Relaxed structures: R-3m SrCN2(11-20) on I-42d CuBS2(101)

3 cells of SrCN2(11-20) on 4 of CuBS2(101), with [1-10-1] along [11-1]; the film is strained by +3.3% and −4.2% in the plane and −0.7% along its normal. The learned potential PET-MAD placed the film on the substrate, for up to three pairs of terminations. DFT then relaxed up to 6 Å on each side of the interface, with the rest of the substrate held and the rest of the film rigid, and the same atoms of each slab alone.

The interface (40 B, 30 C, 40 Cu, 60 N, 80 S and 30 Sr atoms), relaxed in r2SCAN+rVV10:
280
Lattice="-2.4872 5.1469 0 -14.923 -10.2938 0 0 0 53.76" pbc="T T F"
S -13.712 -7.147 6.755
S -11.225 -2 6.755
S -6.25 -2 6.755
S -3.763 3.147 6.755
S -13.944 -4.083 7.384
S -8.97 -4.083 7.384
S -6.483 1.064 7.384
S -1.509 1.064 7.384
B -14.655 -5.791 7.572
B -9.681 -5.791 7.572
B -7.193 -0.644 7.572
B -2.219 -0.644 7.572
B -12.459 -7.732 8.06
B -9.972 -2.586 8.06
B -4.998 -2.586 8.06
B -2.511 2.561 8.06
S -16.244 -6.141 8.402
S -11.27 -6.141 8.402
S -8.782 -0.995 8.402
S -3.808 -0.995 8.402
Cu -14.986 -9.566 9.13
Cu -12.499 -4.419 9.13
Cu -7.524 -4.419 9.13
Cu -5.037 0.728 9.13
S -13.408 -8.053 9.718
S -10.92 -2.906 9.718
S -5.946 -2.906 9.718
S -3.459 2.241 9.718
Cu -14.916 -6.439 10.212
Cu -9.942 -6.439 10.212
Cu -7.454 -1.292 10.212
Cu -2.48 -1.292 10.212
S -13.682 -4.722 11.025
S -8.708 -4.722 11.025
S -6.221 0.425 11.025
S -1.246 0.425 11.025
B -12.439 -8.421 11.344
B -9.952 -3.274 11.344
B -4.977 -3.274 11.344
B -2.49 1.873 11.344
S -16.43 -6.826 11.879
S -11.455 -6.826 11.879
S -8.968 -1.679 11.879
S -3.994 -1.679 11.879
B -12.436 -5.239 12.424
B -9.949 -0.092 12.424
B -4.974 -0.092 12.424
B -2.487 5.055 12.424
S -13.679 -8.926 12.738
S -11.192 -3.779 12.738
S -6.218 -3.779 12.738
S -3.731 1.368 12.738
Cu -14.923 -7.211 13.512
Cu -12.436 -2.064 13.512
Cu -7.461 -2.064 13.512
Cu -4.974 3.082 13.512
S -13.416 -5.624 14.057
S -8.442 -5.624 14.057
S -5.955 -0.477 14.057
S -0.981 -0.477 14.057
Cu -14.923 -4.037 14.601
Cu -9.949 -4.037 14.601
Cu -7.462 1.11 14.601
Cu -2.487 1.11 14.601
S -16.167 -7.47 15.376
S -11.192 -7.47 15.376
S -8.705 -2.323 15.376
S -3.731 -2.323 15.376
B -12.436 -6.009 15.69
B -9.949 -0.862 15.69
B -4.974 -0.863 15.69
B -2.487 4.284 15.69
S -13.942 -9.569 16.234
S -11.455 -4.422 16.234
S -6.481 -4.422 16.234
S -3.994 0.725 16.234
B -14.923 -7.982 16.779
B -12.436 -2.835 16.779
B -7.462 -2.835 16.779
B -4.974 2.312 16.779
S -13.679 -6.522 17.093
S -11.192 -1.375 17.093
S -6.218 -1.375 17.093
S -3.731 3.772 17.093
Cu -14.923 -4.808 17.867
Cu -9.949 -4.808 17.867
Cu -7.462 0.339 17.867
Cu -2.487 0.339 17.867
S -13.416 -3.22 18.412
S -8.442 -3.22 18.412
S -5.955 1.927 18.412
S -0.981 1.927 18.412
Cu -12.436 -6.78 18.956
Cu -9.949 -1.633 18.956
Cu -4.974 -1.633 18.956
Cu -2.487 3.514 18.956
S -16.167 -5.066 19.731
S -11.192 -5.066 19.731
S -8.705 0.081 19.731
S -3.731 0.081 19.731
B -14.923 -8.753 20.045
B -12.436 -3.606 20.045
B -7.462 -3.606 20.045
B -4.974 1.541 20.045
S -13.942 -7.165 20.589
S -11.455 -2.018 20.589
S -6.481 -2.018 20.589
S -3.994 3.128 20.589
B -14.923 -5.578 21.134
B -9.949 -5.578 21.134
B -7.462 -0.431 21.134
B -2.487 -0.431 21.134
S -13.679 -4.118 21.448
S -8.705 -4.118 21.448
S -6.218 1.029 21.448
S -1.244 1.029 21.448
Cu -12.436 -7.551 22.222
Cu -9.949 -2.404 22.222
Cu -4.974 -2.404 22.222
Cu -2.487 2.743 22.222
S -15.906 -5.969 22.783
S -10.94 -5.957 22.759
S -8.456 -0.812 22.764
S -3.468 -0.818 22.78
Cu -12.444 -4.385 23.315
Cu -7.521 -4.415 23.334
Cu -5.008 0.743 23.336
Cu -14.966 -9.552 23.364
S -6.262 -2.686 24.011
S -11.203 -2.635 24.017
S -13.672 -7.83 24.066
S -3.742 2.466 24.08
B -14.898 -6.383 24.404
B -9.957 -6.354 24.393
B -7.483 -1.239 24.399
B -2.481 -1.238 24.409
S -13.925 -4.792 24.939
S -9.023 -4.755 24.972
S -6.529 0.351 24.95
S -1.549 0.357 25.017
B -5.117 -3.218 25.444
B -12.42 -8.315 25.481
B -10.019 -3.101 25.454
B -2.584 1.967 25.546
S -16.183 -6.893 25.834
S -11.136 -6.886 25.821
S -8.67 -1.756 25.824
S -3.795 -1.777 25.778
Cu -12.149 -4.935 26.22
Cu -14.681 -10.075 26.273
Cu -4.823 0.104 26.328
Cu -7.367 -5.075 26.351
S -5.894 -3.58 27.141
S -10.812 -3.388 27.126
S -13.12 -8.735 27.16
S -3.342 1.569 27.257
Cu -15.069 -7.666 27.503
Cu -5.506 2.225 27.471
Cu -11.826 -1.611 27.822
Cu -5.769 -1.63 28.046
Sr -8.532 -1.915 29.222
Sr -12.52 -6.741 29.347
N -10.096 -5.833 29.264
N -6.193 -0.394 29.38
C -6.071 0.833 29.415
N -14.953 -7.745 29.466
N -5.97 2.056 29.476
Sr -3.988 3.782 29.466
C -10.123 -4.67 29.714
C -14.796 -8.939 29.785
N -17.113 -4.952 30.087
N -10.183 -3.569 30.207
N -9.416 -0.407 31.149
C -7.038 -4.324 31.166
N -7.144 -3.097 31.181
N -13.448 -5.364 31.316
C -13.718 -4.164 31.288
N -13.982 -2.962 31.264
Sr -4.956 -1.734 31.294
N -2.87 -0.189 31.317
C -2.96 1.041 31.328
N -3.048 2.269 31.341
Sr -11.608 -1.835 31.395
Sr -15.795 -6.542 31.489
Sr -8.301 -1.71 33.232
N -6.093 -0.337 33.221
N -14.683 -8.048 33.293
Sr -12.447 -6.76 33.317
N -10.191 -5.494 33.264
C -10.346 -4.276 33.345
C -6.229 0.887 33.257
N -6.37 2.111 33.294
Sr -4.195 3.552 33.323
C -14.576 -9.269 33.389
N -10.507 -3.06 33.427
N -16.95 -5.341 33.485
Sr -15.779 -6.784 35.261
N -13.641 -5.439 35.261
C -13.705 -4.211 35.259
C -7.073 -4.211 35.259
N -13.773 -2.983 35.26
N -7.14 -2.983 35.26
Sr -11.634 -1.637 35.261
Sr -5.002 -1.637 35.261
N -9.495 -0.292 35.261
N -2.863 -0.292 35.261
C -2.928 0.936 35.259
N -2.995 2.164 35.26
C -14.534 -9.358 37.221
N -14.602 -8.13 37.222
Sr -12.463 -6.784 37.224
N -16.957 -5.439 37.224
N -10.325 -5.439 37.224
C -10.389 -4.211 37.221
N -10.456 -2.983 37.222
Sr -8.318 -1.637 37.224
N -6.179 -0.292 37.224
C -6.244 0.936 37.221
N -6.311 2.164 37.222
Sr -4.173 3.51 37.224
Sr -15.779 -6.784 39.186
N -13.641 -5.439 39.186
C -13.705 -4.211 39.184
C -7.073 -4.211 39.184
N -13.773 -2.983 39.185
N -7.14 -2.983 39.185
Sr -11.634 -1.637 39.186
Sr -5.002 -1.637 39.186
N -9.495 -0.292 39.186
N -2.863 -0.292 39.186
C -2.928 0.936 39.184
N -2.995 2.164 39.185
C -14.534 -9.358 41.147
N -14.602 -8.13 41.147
Sr -12.463 -6.784 41.149
N -16.957 -5.439 41.149
N -10.325 -5.439 41.149
C -10.389 -4.211 41.147
N -10.456 -2.983 41.147
Sr -8.318 -1.637 41.149
N -6.179 -0.292 41.149
C -6.244 0.936 41.147
N -6.311 2.164 41.147
Sr -4.173 3.51 41.149
Sr -15.78 -6.787 43.082
N -13.557 -5.434 43.133
C -13.707 -4.213 43.135
C -7.075 -4.213 43.135
N -13.858 -2.992 43.13
N -7.226 -2.992 43.13
Sr -11.635 -1.64 43.082
Sr -5.002 -1.64 43.082
N -9.412 -0.287 43.133
N -2.78 -0.287 43.133
C -2.93 0.934 43.135
N -3.08 2.155 43.13
C -14.538 -9.358 45.079
N -14.7 -8.142 45.086
N -16.861 -5.427 45.085
N -10.228 -5.427 45.085
C -10.393 -4.212 45.079
N -10.554 -2.995 45.086
N -6.083 -0.28 45.085
C -6.248 0.935 45.079
N -6.409 2.152 45.086
Sr -12.464 -6.786 45.164
Sr -8.318 -1.639 45.164
Sr -4.173 3.508 45.164
Sr -15.78 -6.78 46.914
Sr -11.634 -1.633 46.914
Sr -5.002 -1.633 46.914
N -13.719 -5.441 46.967
C -13.703 -4.214 46.974
C -7.07 -4.214 46.974
N -13.688 -2.986 46.963
N -7.056 -2.986 46.963
N -9.574 -0.295 46.967
N -2.942 -0.295 46.967
C -2.925 0.933 46.974
N -2.91 2.161 46.963

The strained slab of R-3m SrCN2(11-20) alone (30 C, 60 N and 30 Sr atoms), relaxed in r2SCAN+rVV10:
120
Lattice="-2.4872 5.1469 0 -14.923 -10.2938 0 0 0 30.72" pbc="T T F"
C -14.533 -9.357 6.639
N -14.519 -8.128 6.639
Sr -12.462 -6.781 6.65
N -17.033 -5.44 6.636
N -10.401 -5.44 6.636
C -10.387 -4.211 6.639
N -10.373 -2.981 6.639
Sr -8.316 -1.635 6.65
N -6.256 -0.293 6.636
C -6.242 0.936 6.639
N -6.228 2.166 6.639
Sr -4.171 3.512 6.65
Sr -15.778 -6.784 8.425
Sr -11.633 -1.637 8.425
Sr -5 -1.637 8.424
N -13.538 -5.427 8.483
C -13.706 -4.209 8.485
C -7.073 -4.209 8.485
N -13.873 -2.991 8.481
N -7.24 -2.991 8.481
N -9.393 -0.28 8.483
N -2.761 -0.28 8.483
C -2.928 0.938 8.485
N -3.095 2.156 8.481
C -14.535 -9.357 10.452
N -14.682 -8.134 10.454
Sr -12.462 -6.784 10.482
N -16.874 -5.433 10.453
N -10.242 -5.434 10.453
C -10.389 -4.211 10.452
N -10.537 -2.988 10.454
Sr -8.317 -1.637 10.482
N -6.096 -0.286 10.453
C -6.244 0.936 10.452
N -6.392 2.159 10.454
Sr -4.171 3.51 10.482
Sr -15.778 -6.784 12.416
N -13.639 -5.439 12.416
C -13.704 -4.211 12.414
C -7.071 -4.211 12.414
N -13.771 -2.983 12.415
N -7.139 -2.983 12.415
Sr -11.633 -1.637 12.416
Sr -5 -1.637 12.416
N -9.494 -0.292 12.416
N -2.862 -0.292 12.416
C -2.926 0.936 12.414
N -2.994 2.164 12.415
C -14.533 -9.357 14.377
N -14.6 -8.13 14.377
Sr -12.462 -6.784 14.379
N -16.956 -5.439 14.379
N -10.323 -5.439 14.379
C -10.388 -4.211 14.377
N -10.455 -2.983 14.377
Sr -8.316 -1.637 14.379
N -6.178 -0.292 14.379
C -6.242 0.936 14.377
N -6.31 2.164 14.377
Sr -4.171 3.51 14.379
Sr -15.778 -6.784 16.341
N -13.639 -5.439 16.341
C -13.704 -4.211 16.339
C -7.071 -4.211 16.339
N -13.771 -2.983 16.34
N -7.139 -2.983 16.34
Sr -11.633 -1.637 16.341
Sr -5 -1.637 16.341
N -9.494 -0.292 16.341
N -2.862 -0.292 16.341
C -2.926 0.936 16.339
N -2.994 2.164 16.34
C -14.533 -9.357 18.302
N -14.6 -8.13 18.303
Sr -12.462 -6.784 18.304
N -16.956 -5.439 18.304
N -10.323 -5.439 18.304
C -10.388 -4.211 18.302
N -10.455 -2.983 18.303
Sr -8.316 -1.637 18.304
N -6.178 -0.292 18.304
C -6.242 0.936 18.302
N -6.31 2.164 18.303
Sr -4.171 3.51 18.304
Sr -15.779 -6.787 20.237
Sr -11.633 -1.64 20.237
Sr -5.001 -1.64 20.237
N -13.556 -5.433 20.288
C -13.706 -4.212 20.29
C -7.074 -4.212 20.29
N -13.857 -2.992 20.286
N -7.224 -2.992 20.286
N -9.411 -0.286 20.288
N -2.778 -0.286 20.288
C -2.928 0.935 20.29
N -3.079 2.155 20.286
C -14.537 -9.358 22.234
N -14.698 -8.142 22.242
N -16.859 -5.427 22.24
N -10.227 -5.427 22.24
C -10.392 -4.211 22.234
N -10.553 -2.995 22.242
N -6.082 -0.28 22.24
C -6.247 0.936 22.234
N -6.408 2.152 22.242
Sr -12.462 -6.786 22.319
Sr -8.317 -1.639 22.319
Sr -4.172 3.508 22.319
Sr -15.778 -6.78 24.069
N -13.718 -5.441 24.122
C -13.701 -4.213 24.129
C -7.069 -4.213 24.129
N -13.687 -2.986 24.118
N -7.054 -2.986 24.118
Sr -11.633 -1.633 24.069
Sr -5.001 -1.633 24.069
N -9.573 -0.294 24.122
N -2.94 -0.294 24.122
C -2.924 0.934 24.129
N -2.909 2.161 24.118

The interface (40 B, 30 C, 40 Cu, 60 N, 80 S and 30 Sr atoms), relaxed in r2SCAN+rVV10:
280
Lattice="-2.4872 5.1469 0 -14.923 -10.2938 0 0 0 53.76" pbc="T T F"
S -15.571 -5.206 6.684
S -10.596 -5.206 6.684
S -8.109 -0.059 6.684
S -3.135 -0.059 6.684
Cu -12.349 -6.34 6.835
Cu -9.862 -1.193 6.835
Cu -4.887 -1.193 6.835
Cu -2.4 3.954 6.835
Cu -14.682 -9.085 7.656
Cu -12.195 -3.938 7.656
Cu -7.221 -3.938 7.656
Cu -4.734 1.209 7.656
S -13.732 -7.156 8.205
S -11.245 -2.009 8.205
S -6.271 -2.009 8.205
S -3.783 3.138 8.205
B -14.969 -5.646 8.45
B -9.994 -5.646 8.45
B -7.507 -0.499 8.45
B -2.533 -0.499 8.45
S -13.941 -4.072 9.022
S -8.966 -4.072 9.022
S -6.479 1.075 9.022
S -1.505 1.075 9.022
B -12.426 -7.633 9.582
B -9.938 -2.486 9.582
B -4.964 -2.486 9.582
B -2.477 2.661 9.582
S -16.176 -6.168 9.893
S -11.202 -6.168 9.893
S -8.715 -1.021 9.893
S -3.74 -1.021 9.893
Cu -14.935 -9.599 10.664
Cu -12.448 -4.452 10.664
Cu -7.474 -4.452 10.664
Cu -4.987 0.695 10.664
S -13.408 -8.029 11.208
S -10.921 -2.882 11.208
S -5.947 -2.882 11.208
S -3.46 2.265 11.208
Cu -14.923 -6.441 11.752
Cu -9.949 -6.441 11.752
Cu -7.462 -1.294 11.752
Cu -2.487 -1.294 11.752
S -13.679 -4.726 12.527
S -8.705 -4.726 12.527
S -6.218 0.42 12.527
S -1.244 0.42 12.527
B -12.436 -8.413 12.841
B -9.949 -3.266 12.841
B -4.974 -3.266 12.841
B -2.487 1.881 12.841
S -16.43 -6.826 13.385
S -11.455 -6.826 13.385
S -8.968 -1.679 13.385
S -3.994 -1.679 13.385
B -12.436 -5.239 13.929
B -9.949 -0.092 13.929
B -4.974 -0.092 13.929
B -2.487 5.055 13.929
S -13.679 -8.926 14.244
S -11.192 -3.779 14.244
S -6.218 -3.779 14.244
S -3.731 1.368 14.244
Cu -14.923 -7.211 15.018
Cu -12.436 -2.064 15.018
Cu -7.461 -2.064 15.018
Cu -4.974 3.082 15.018
S -13.416 -5.624 15.563
S -8.442 -5.624 15.563
S -5.955 -0.477 15.563
S -0.981 -0.477 15.563
Cu -14.923 -4.037 16.107
Cu -9.949 -4.037 16.107
Cu -7.462 1.11 16.107
Cu -2.487 1.11 16.107
S -16.167 -7.47 16.881
S -11.192 -7.47 16.881
S -8.705 -2.323 16.881
S -3.731 -2.323 16.881
B -12.436 -6.009 17.196
B -9.949 -0.862 17.196
B -4.974 -0.863 17.196
B -2.487 4.284 17.196
S -13.942 -9.569 17.74
S -11.455 -4.422 17.74
S -6.481 -4.422 17.74
S -3.994 0.725 17.74
B -14.923 -7.982 18.285
B -12.436 -2.835 18.285
B -7.462 -2.835 18.285
B -4.974 2.312 18.285
S -13.679 -6.522 18.599
S -11.192 -1.375 18.599
S -6.218 -1.375 18.599
S -3.731 3.772 18.599
Cu -14.923 -4.808 19.373
Cu -9.949 -4.808 19.373
Cu -7.462 0.339 19.373
Cu -2.487 0.339 19.373
S -13.416 -3.22 19.918
S -8.442 -3.22 19.918
S -5.955 1.927 19.918
S -0.981 1.927 19.918
Cu -12.436 -6.78 20.462
Cu -9.949 -1.633 20.462
Cu -4.974 -1.633 20.462
Cu -2.487 3.514 20.462
S -16.167 -5.066 21.236
S -11.192 -5.066 21.236
S -8.705 0.081 21.236
S -3.731 0.081 21.236
B -14.923 -8.753 21.551
B -12.436 -3.606 21.551
B -7.462 -3.606 21.551
B -4.974 1.541 21.551
S -13.942 -7.165 22.095
S -11.455 -2.018 22.095
S -6.481 -2.018 22.095
S -3.994 3.128 22.095
B -14.915 -5.56 22.636
B -7.49 -0.441 22.647
B -2.495 -0.418 22.611
B -9.96 -5.583 22.665
S -6.235 1.018 22.938
S -1.247 1.028 22.949
S -13.666 -4.119 22.985
S -8.717 -4.123 22.971
Cu -4.982 -2.433 23.748
Cu -12.441 -7.536 23.77
Cu -9.98 -2.422 23.774
Cu -2.493 2.733 23.776
S -3.498 -0.785 24.189
S -10.906 -5.959 24.329
S -15.9 -5.942 24.253
S -8.467 -0.811 24.267
Cu -14.942 -9.545 24.822
Cu -5.052 0.717 24.808
Cu -7.605 -4.467 24.899
Cu -12.398 -4.354 24.893
S -6.306 -2.75 25.494
S -3.875 2.459 25.493
S -13.768 -7.815 25.582
S -11.158 -2.65 25.675
B -2.561 -1.101 25.813
B -14.97 -6.268 25.925
B -7.46 -1.162 25.877
B -9.894 -6.329 26.017
B -4.694 -3.069 26.275
B -2.277 2.147 26.264
B -12.25 -8.191 26.509
S -13.975 -4.739 26.535
S -6.466 0.365 26.538
S -1.563 0.417 26.463
S -8.947 -4.807 26.675
S -3.777 -1.71 27.097
S -16.304 -6.827 27.17
B -9.901 -3.123 27.161
S -11.236 -6.909 27.347
S -8.51 -1.742 27.321
N -10.521 -3.198 28.515
C -10.528 -2.163 29.256
Sr -12.651 -4.582 29.358
N -14.292 -8.506 29.489
Sr -8.414 0.42 29.495
Sr -1.591 0.608 29.59
C -14.383 -7.293 29.661
N -14.49 -6.079 29.813
N -6.568 1.924 29.851
C -3.822 -2.028 29.962
N -10.526 -1.232 29.997
N -3.552 -0.836 30.027
C -11.224 -7.048 31.294
N -11.428 -5.831 31.285
N -7.083 -3.279 31.282
N -13.496 -3.112 31.307
Sr -15.73 -4.577 31.424
Sr -9.227 -4.58 31.438
C -7.177 -2.051 31.353
N -7.279 -0.83 31.422
Sr -5.037 0.626 31.425
N -2.775 1.993 31.368
C -2.901 3.216 31.435
N -3.027 4.435 31.497
N -10.273 -3.143 33.315
C -10.437 -1.923 33.343
N -14.399 -8.307 33.355
C -14.528 -7.085 33.407
Sr -12.507 -4.497 33.368
C -3.803 -1.924 33.427
N -10.602 -0.704 33.372
Sr -1.72 0.644 33.393
Sr -8.342 0.66 33.363
N -6.151 1.999 33.403
N -14.657 -5.862 33.462
N -3.944 -0.703 33.455
C -11.25 -7.051 35.328
N -11.318 -5.823 35.329
Sr -15.812 -4.477 35.33
Sr -9.179 -4.477 35.33
N -13.673 -3.132 35.33
N -7.04 -3.132 35.33
C -7.105 -1.904 35.328
N -7.172 -0.676 35.329
Sr -5.034 0.67 35.33
N -2.895 2.015 35.33
C -2.96 3.243 35.328
N -3.027 4.471 35.329
N -14.502 -8.279 37.293
C -14.566 -7.051 37.291
N -14.634 -5.823 37.291
Sr -12.495 -4.477 37.293
N -10.357 -3.132 37.293
C -10.421 -1.904 37.291
C -3.789 -1.904 37.291
N -10.489 -0.676 37.291
N -3.856 -0.676 37.291
Sr -8.35 0.67 37.293
Sr -1.718 0.67 37.293
N -6.211 2.015 37.293
C -11.25 -7.051 39.253
N -11.318 -5.823 39.254
Sr -15.812 -4.477 39.255
Sr -9.179 -4.477 39.255
N -13.673 -3.132 39.255
N -7.04 -3.132 39.255
C -7.105 -1.904 39.253
N -7.172 -0.676 39.254
Sr -5.034 0.67 39.255
N -2.895 2.015 39.255
C -2.96 3.243 39.253
N -3.027 4.471 39.254
N -14.502 -8.279 41.218
C -14.566 -7.051 41.216
N -14.634 -5.823 41.217
Sr -12.495 -4.477 41.218
N -10.357 -3.132 41.218
C -10.421 -1.904 41.216
C -3.789 -1.904 41.216
N -10.489 -0.676 41.217
N -3.856 -0.676 41.217
Sr -8.35 0.67 41.218
Sr -1.718 0.67 41.218
N -6.211 2.015 41.218
C -11.252 -7.053 43.205
N -11.403 -5.832 43.2
Sr -15.812 -4.48 43.151
Sr -9.18 -4.48 43.151
N -13.59 -3.126 43.202
N -6.957 -3.127 43.202
C -7.107 -1.906 43.205
N -7.258 -0.685 43.2
Sr -5.035 0.667 43.151
N -2.812 2.02 43.202
C -2.962 3.241 43.205
N -3.112 4.462 43.2
C -14.571 -7.051 45.148
C -10.425 -1.904 45.148
C -3.793 -1.905 45.148
N -14.406 -8.267 45.154
N -14.732 -5.835 45.156
Sr -12.496 -4.479 45.233
N -10.261 -3.12 45.154
N -10.587 -0.688 45.156
N -3.954 -0.688 45.156
Sr -8.351 0.668 45.233
Sr -1.718 0.668 45.233
N -6.115 2.027 45.154
C -11.248 -7.053 47.043
N -11.233 -5.826 47.032
Sr -15.812 -4.473 46.983
Sr -9.18 -4.473 46.983
N -13.752 -3.134 47.036
N -7.119 -3.134 47.036
C -7.103 -1.906 47.043
N -7.088 -0.679 47.032
Sr -5.034 0.673 46.983
N -2.974 2.013 47.036
C -2.957 3.24 47.043
N -2.943 4.468 47.032
